Relaxed crystal structures

LaWN3 (C2221), relaxed in r2SCAN:
{"group": "C222_1", "cell": {"a": 11.799, "b": 6.351, "c": 5.692}, "sites": [["La", "4a", 0.7582, 0, 0], ["W", "4a", 0.0802, 0, 0], ["N", "4b", 0, 0.8664, 0.25], ["N", "8c", 0.1725, 0.1888, 0.1459]]}

LaWN3 (Cmcm), relaxed in r2SCAN:
{"group": "Cmcm", "cell": {"a": 5.86, "b": 14.698, "c": 3.929}, "sites": [["La", "4c", 0, 0.3148, 0.25], ["W", "4c", 0, 0.089, 0.25], ["N", "4c", 0, 0.9454, 0.25], ["N", "8g", 0.2389, 0.1685, 0.25]]}

LaWN3 (C2/m), no spin, relaxed in r2SCAN:
{"group": "C2/m", "cell": {"a": 16.429, "b": 5.811, "c": 8.385, "beta": 102.95}, "sites": [["La", "4i", 0.1883, 0.5, 0.1041], ["La", "4i", 0.1942, 0.5, 0.5973], ["W", "4i", 0.1019, 0, 0.2764], ["W", "4i", 0.1102, 0, 0.8399], ["N", "4i", 0.0942, 0, 0.0526], ["N", "4i", -0.0074, 0, 0.3136], ["N", "8j", 0.1705, 0.244, 0.3507], ["N", "8j", 0.1807, 0.2423, 0.8335]]}

LaWN3 (C2/m), relaxed in r2SCAN:
{"group": "C2/m", "cell": {"a": 16.429, "b": 5.811, "c": 8.385, "beta": 102.95}, "sites": [["La", "4i", 0.1883, 0.5, 0.1041], ["La", "4i", 0.1942, 0.5, 0.5973], ["W", "4i", 0.1019, 0, 0.2764], ["W", "4i", 0.1102, 0, 0.8399], ["N", "4i", 0.0942, 0, 0.0526], ["N", "4i", -0.0074, 0, 0.3136], ["N", "8j", 0.1705, 0.244, 0.3507], ["N", "8j", 0.1807, 0.2423, 0.8335]]}

LaWN3 (C2/m), relaxed in r2SCAN:
{"group": "C2/m", "cell": {"a": 16.981, "b": 5.784, "c": 8.724, "beta": 105.13}, "sites": [["La", "4i", 0.1938, 0.5, 0.3296], ["La", "4i", 0.1925, 0.5, 0.8504], ["W", "4i", 0.112, 0, 0.0975], ["W", "4i", 0.1131, 0, 0.5172], ["N", "2a", 0, 0, 0], ["N", "2c", 0, 0, 0.5], ["N", "4i", 0.1229, 0, 0.3115], ["N", "8j", 0.1749, 0.2483, 0.0734], ["N", "8j", 0.1781, 0.2429, 0.6067]]}

LaWN3 (C2/c), relaxed in r2SCAN:
{"group": "C2/c", "cell": {"a": 7.198, "b": 16.562, "c": 8.436, "beta": 126.36}, "sites": [["La", "8f", 0.4674, 0.1927, 0.4709], ["W", "8f", 0.9955, 0.112, 0.0303], ["N", "4a", 0, 0, 0], ["N", "4e", 0, 0.1299, 0.25], ["N", "8f", 0.2467, 0.1705, 0.0967], ["N", "8f", 0.7499, 0.1747, 0.8449]]}
